Relaxed structures: TiPdAl

Films of TiPdAl with (10-10) faces were cut to different thicknesses. Each has the bulk's composition, and bare surfaces. The in-plane lattice was held at the bulk's, and all atoms relaxed.

The (10-10) surface of TiPdAl (P63/mmc), 3.8 Å film, relaxed in r2SCAN:
6
Lattice="4.4534 0 0 0 5.3131 0 0 0 15.5633" pbc="T T F"
Pd 0 1.328 6.483
Al 0 3.985 6.569
Ti 2.227 0 7.782
Ti 2.227 2.657 7.782
Al 0 1.328 8.995
Pd 0 3.985 9.08

The (10-10) surface of TiPdAl (P63/mmc), 3.8 Å film, relaxed in PBEsol:
6
Lattice="4.4412 0 0 0 5.2428 0 0 0 15.5633" pbc="T T F"
Pd 0 1.311 6.518
Al 0 3.932 6.536
Ti 2.221 0 7.782
Ti 2.221 2.621 7.782
Al 0 1.311 9.027
Pd 0 3.932 9.045

The (10-10) surface of TiPdAl (P63/mmc), 7.7 Å film, relaxed in r2SCAN:
12
Lattice="4.4534 0 0 0 5.3131 0 0 0 19.4082" pbc="T T F"
Al 0 3.985 6.527
Pd 0 1.328 6.595
Ti 2.227 2.716 7.655
Ti 2.227 5.254 7.655
Al 0 1.328 9.057
Pd 0 3.985 9.189
Pd 2.227 1.328 10.219
Al 2.227 3.985 10.352
Ti 0 0.059 11.753
Ti 0 2.598 11.753
Pd 2.227 3.985 12.813
Al 2.227 1.328 12.882

The (10-10) surface of TiPdAl (P63/mmc), 7.7 Å film, relaxed in PBEsol:
12
Lattice="4.4412 0 0 0 5.2428 0 0 0 19.4082" pbc="T T F"
Al 0 3.932 6.5
Pd 0 1.311 6.64
Ti 2.221 2.674 7.669
Ti 2.221 5.19 7.669
Al 0 1.311 9.085
Pd 0 3.932 9.162
Pd 2.221 1.311 10.246
Al 2.221 3.932 10.323
Ti 0 0.053 11.74
Ti 0 2.568 11.74
Pd 2.221 3.932 12.768
Al 2.221 1.311 12.908

The (10-10) surface of TiPdAl (P63/mmc), 11.5 Å film, relaxed in r2SCAN:
18
Lattice="4.4534 0 0 0 5.3131 0 0 0 23.2532" pbc="T T F"
Al 0 3.985 6.473
Pd 0 1.328 6.597
Ti 2.227 2.721 7.662
Ti 2.227 5.248 7.662
Al 0 1.328 9.037
Pd 0 3.985 9.122
Pd 2.227 1.328 10.303
Al 2.227 3.985 10.341
Ti 0 0 11.627
Ti 0 2.657 11.627
Al 2.227 1.328 12.912
Pd 2.227 3.985 12.95
Pd 0 1.328 14.132
Al 0 3.985 14.216
Ti 2.227 0.065 15.591
Ti 2.227 2.592 15.591
Pd 0 3.985 16.656
Al 0 1.328 16.78

The (10-10) surface of TiPdAl (P63/mmc), 11.5 Å film, relaxed in PBEsol:
18
Lattice="4.4412 0 0 0 5.2428 0 0 0 23.2532" pbc="T T F"
Al 0 3.932 6.46
Pd 0 1.311 6.635
Ti 2.221 2.675 7.685
Ti 2.221 5.189 7.685
Al 0 1.311 9.064
Pd 0 3.932 9.112
Pd 2.221 1.311 10.325
Al 2.221 3.932 10.334
Ti 0 0 11.627
Ti 0 2.621 11.627
Al 2.221 1.311 12.92
Pd 2.221 3.932 12.928
Pd 0 1.311 14.142
Al 0 3.932 14.19
Ti 2.221 0.054 15.568
Ti 2.221 2.567 15.568
Pd 0 3.932 16.618
Al 0 1.311 16.793

The (10-10) surface of TiPdAl (P63/mmc), 15.4 Å film, relaxed in r2SCAN:
24
Lattice="4.4534 0 0 0 5.3131 0 0 0 27.0981" pbc="T T F"
Al 0 3.985 6.467
Pd 0 1.328 6.601
Ti 2.227 2.718 7.654
Ti 2.227 5.252 7.654
Al 0 1.328 9.042
Pd 0 3.985 9.118
Pd 2.227 1.328 10.295
Al 2.227 3.985 10.315
Ti 0 2.669 11.64
Ti 0 5.301 11.64
Al 2.227 1.328 12.878
Pd 2.227 3.985 12.908
Pd 0 1.328 14.191
Al 0 3.985 14.22
Ti 2.227 0.012 15.458
Ti 2.227 2.645 15.458
Al 0 1.328 16.783
Pd 0 3.985 16.803
Pd 2.227 1.328 17.98
Al 2.227 3.985 18.056
Ti 0 0.061 19.444
Ti 0 2.595 19.444
Pd 2.227 3.985 20.497
Al 2.227 1.328 20.631

The (10-10) surface of TiPdAl (P63/mmc), 15.4 Å film, relaxed in PBEsol:
24
Lattice="4.4412 0 0 0 5.2428 0 0 0 27.0981" pbc="T T F"
Al 0 3.932 6.463
Pd 0 1.311 6.64
Ti 2.221 2.672 7.683
Ti 2.221 5.192 7.683
Al 0 1.311 9.071
Pd 0 3.932 9.117
Pd 2.221 1.311 10.318
Al 2.221 3.932 10.32
Ti 0 2.634 11.645
Ti 0 5.23 11.645
Al 2.221 1.311 12.886
Pd 2.221 3.932 12.905
Pd 0 1.311 14.193
Al 0 3.932 14.212
Ti 2.221 0.012 15.453
Ti 2.221 2.609 15.453
Al 0 1.311 16.778
Pd 0 3.932 16.78
Pd 2.221 1.311 17.981
Al 2.221 3.932 18.027
Ti 0 0.05 19.415
Ti 0 2.571 19.415
Pd 2.221 3.932 20.458
Al 2.221 1.311 20.635
